Relaxed structures from a DFT study of Ge (Fd-3m); under a constant hydrostatic pressure of 4 GPa, in shear on (111) along [11-2]

They can include metastable forms, forms that only their symmetry keeps from distorting, and reference structures, such as a clean host or a free molecule. Many lattices were held, and may come from another functional.

The crystal (Ge), relaxed in r2SCAN with the lattice free, under a hydrostatic pressure of 4 GPa:
{"group": "Fd-3m", "origin": 2, "cell": {"a": 5.587}, "sites": [["Ge", "8b", 0.125, 0.125, 0.625]]}

The crystal (Ge), relaxed in r2SCAN with its shear strain held at 1.4% and its other strains free, under a hydrostatic pressure of 4 GPa:
{"group": "C2/m", "cell": {"a": 6.812, "b": 3.956, "c": 3.975, "beta": 125.52}, "sites": [["Ge", "4i", 0.1247, 0.5, 0.8744]]}

The crystal (Ge), relaxed in r2SCAN with its shear strain held at 3.5% and its other strains free, under a hydrostatic pressure of 4 GPa:
{"group": "C2/m", "cell": {"a": 6.77, "b": 3.966, "c": 4.012, "beta": 125.95}, "sites": [["Ge", "4i", 0.1241, 0.5, 0.8735]]}

The crystal (Ge), relaxed in r2SCAN with its shear strain held at 7% and its other strains free, under a hydrostatic pressure of 4 GPa:
{"group": "C2/m", "cell": {"a": 6.706, "b": 3.983, "c": 4.074, "beta": 126.79}, "sites": [["Ge", "4i", 0.1232, 0.5, 0.8723]]}

The crystal (Ge), relaxed in r2SCAN with its shear strain held at 10.5% and its other strains free, under a hydrostatic pressure of 4 GPa:
{"group": "C2/m", "cell": {"a": 6.651, "b": 4.002, "c": 4.137, "beta": 127.74}, "sites": [["Ge", "4i", 0.1223, 0.5, 0.8712]]}

The crystal (Ge), relaxed in r2SCAN with its shear strain held at 14% and its other strains free, under a hydrostatic pressure of 4 GPa:
{"group": "C2/m", "cell": {"a": 6.602, "b": 4.02, "c": 4.2, "beta": 128.76}, "sites": [["Ge", "4i", 0.1211, 0.5, 0.87]]}

The crystal (Ge), relaxed in r2SCAN with its shear strain held at 17.5% and its other strains free, under a hydrostatic pressure of 4 GPa:
{"group": "C2/m", "cell": {"a": 6.559, "b": 4.037, "c": 4.263, "beta": 129.84}, "sites": [["Ge", "4i", 0.1196, 0.5, 0.8685]]}

The crystal (Ge), relaxed in r2SCAN with its shear strain held at 21% and its other strains free, under a hydrostatic pressure of 4 GPa:
{"group": "C2/m", "cell": {"a": 6.521, "b": 4.053, "c": 4.326, "beta": 130.96}, "sites": [["Ge", "4i", 0.1178, 0.5, 0.8669]]}

The crystal (Ge), relaxed in r2SCAN with its shear strain held at 28% and its other strains free, under a hydrostatic pressure of 4 GPa:
{"group": "C2/m", "cell": {"a": 6.463, "b": 4.081, "c": 4.452, "beta": 133.27}, "sites": [["Ge", "4i", 0.1135, 0.5, 0.8631]]}

The crystal (Ge), relaxed in r2SCAN with its shear strain held at 31.5% and its other strains free, under a hydrostatic pressure of 4 GPa:
{"group": "C2/m", "cell": {"a": 6.441, "b": 4.092, "c": 4.516, "beta": 134.43}, "sites": [["Ge", "4i", 0.1109, 0.5, 0.8607]]}

The crystal (Ge), relaxed in r2SCAN with its shear strain held at 35% and its other strains free, under a hydrostatic pressure of 4 GPa:
{"group": "C2/m", "cell": {"a": 6.406, "b": 4.103, "c": 4.491, "beta": 134.38}, "sites": [["Ge", "4i", 0.2498, 0, 0.3577]]}

The crystal (Ge), relaxed in r2SCAN with its shear strain held at 24.5% and its other strains free, under a hydrostatic pressure of 4 GPa:
{"group": "C2/m", "cell": {"a": 6.488, "b": 4.068, "c": 4.388, "beta": 132.09}, "sites": [["Ge", "4i", 0.1158, 0.5, 0.8651]]}

The crystal (Ge), relaxed in PBEsol with the lattice free, under a hydrostatic pressure of 4 GPa:
{"group": "Fd-3m", "origin": 2, "cell": {"a": 5.577}, "sites": [["Ge", "8b", 0.125, 0.125, 0.625]]}

The crystal (Ge), relaxed in PBEsol with its shear strain held at 1.4% and its other strains free, under a hydrostatic pressure of 4 GPa:
{"group": "C2/m", "cell": {"a": 6.8, "b": 3.95, "c": 3.968, "beta": 125.53}, "sites": [["Ge", "4i", 0.1247, 0.5, 0.8744]]}

The crystal (Ge), relaxed in PBEsol with its shear strain held at 3.5% and its other strains free, under a hydrostatic pressure of 4 GPa:
{"group": "C2/m", "cell": {"a": 6.757, "b": 3.961, "c": 4.004, "beta": 125.97}, "sites": [["Ge", "4i", 0.1242, 0.5, 0.8735]]}

The crystal (Ge), relaxed in PBEsol with its shear strain held at 7% and its other strains free, under a hydrostatic pressure of 4 GPa:
{"group": "C2/m", "cell": {"a": 6.693, "b": 3.979, "c": 4.066, "beta": 126.82}, "sites": [["Ge", "4i", 0.1232, 0.5, 0.8722]]}

The crystal (Ge), relaxed in PBEsol with its shear strain held at 10.5% and its other strains free, under a hydrostatic pressure of 4 GPa:
{"group": "C2/m", "cell": {"a": 6.637, "b": 3.996, "c": 4.128, "beta": 127.76}, "sites": [["Ge", "4i", 0.122, 0.5, 0.8709]]}

The crystal (Ge), relaxed in PBEsol with its shear strain held at 14% and its other strains free, under a hydrostatic pressure of 4 GPa:
{"group": "C2/m", "cell": {"a": 6.588, "b": 4.013, "c": 4.191, "beta": 128.8}, "sites": [["Ge", "4i", 0.1206, 0.5, 0.8694]]}

The crystal (Ge), relaxed in PBEsol with its shear strain held at 17.5% and its other strains free, under a hydrostatic pressure of 4 GPa:
{"group": "C2/m", "cell": {"a": 6.544, "b": 4.029, "c": 4.252, "beta": 129.89}, "sites": [["Ge", "4i", 0.1189, 0.5, 0.8679]]}

The crystal (Ge), relaxed in PBEsol with its shear strain held at 24.5% and its other strains free, under a hydrostatic pressure of 4 GPa:
{"group": "C2/m", "cell": {"a": 6.471, "b": 4.06, "c": 4.376, "beta": 132.15}, "sites": [["Ge", "4i", 0.1147, 0.5, 0.864]]}

The crystal (Ge), relaxed in PBEsol with its shear strain held at 21% and its other strains free, under a hydrostatic pressure of 4 GPa:
{"group": "C2/m", "cell": {"a": 6.505, "b": 4.047, "c": 4.313, "beta": 131.01}, "sites": [["Ge", "4i", 0.117, 0.5, 0.8661]]}

The crystal (Ge), relaxed in RPBE with the lattice free, under a hydrostatic pressure of 4 GPa:
{"group": "Fd-3m", "origin": 2, "cell": {"a": 5.693}, "sites": [["Ge", "8a", 0.125, 0.125, 0.125]]}

The crystal (Ge), relaxed in RPBE with its shear strain held at 1.4% and its other strains free, under a hydrostatic pressure of 4 GPa:
{"group": "C2/m", "cell": {"a": 6.943, "b": 4.033, "c": 4.051, "beta": 125.53}, "sites": [["Ge", "4i", 0.1247, 0.5, 0.8744]]}

The crystal (Ge), relaxed in RPBE with its shear strain held at 3.5% and its other strains free, under a hydrostatic pressure of 4 GPa:
{"group": "C2/m", "cell": {"a": 6.9, "b": 4.043, "c": 4.089, "beta": 125.96}, "sites": [["Ge", "4i", 0.1242, 0.5, 0.8736]]}

The crystal (Ge), relaxed in RPBE with its shear strain held at 7% and its other strains free, under a hydrostatic pressure of 4 GPa:
{"group": "C2/m", "cell": {"a": 6.836, "b": 4.061, "c": 4.153, "beta": 126.79}, "sites": [["Ge", "4i", 0.1233, 0.5, 0.8723]]}

The crystal (Ge), relaxed in RPBE with its shear strain held at 10.5% and its other strains free, under a hydrostatic pressure of 4 GPa:
{"group": "C2/m", "cell": {"a": 6.78, "b": 4.079, "c": 4.218, "beta": 127.72}, "sites": [["Ge", "4i", 0.1223, 0.5, 0.8712]]}

The crystal (Ge), relaxed in RPBE with its shear strain held at 14% and its other strains free, under a hydrostatic pressure of 4 GPa:
{"group": "C2/m", "cell": {"a": 6.731, "b": 4.098, "c": 4.283, "beta": 128.73}, "sites": [["Ge", "4i", 0.1211, 0.5, 0.8699]]}

The crystal (Ge), relaxed in RPBE with its shear strain held at 17.5% and its other strains free, under a hydrostatic pressure of 4 GPa:
{"group": "C2/m", "cell": {"a": 6.687, "b": 4.114, "c": 4.347, "beta": 129.81}, "sites": [["Ge", "4i", 0.1195, 0.5, 0.8684]]}

The crystal (Ge), relaxed in RPBE with its shear strain held at 21% and its other strains free, under a hydrostatic pressure of 4 GPa:
{"group": "C2/m", "cell": {"a": 6.652, "b": 4.128, "c": 4.412, "beta": 130.94}, "sites": [["Ge", "4i", 0.1176, 0.5, 0.8667]]}

The crystal (Ge), relaxed in RPBE with its shear strain held at 28% and its other strains free, under a hydrostatic pressure of 4 GPa:
{"group": "C2/m", "cell": {"a": 6.589, "b": 4.157, "c": 4.539, "beta": 133.26}, "sites": [["Ge", "4i", 0.113, 0.5, 0.8626]]}

The crystal (Ge), relaxed in RPBE with its shear strain held at 24.5% and its other strains free, under a hydrostatic pressure of 4 GPa:
{"group": "C2/m", "cell": {"a": 6.619, "b": 4.146, "c": 4.476, "beta": 132.1}, "sites": [["Ge", "4i", 0.1156, 0.5, 0.8649]]}
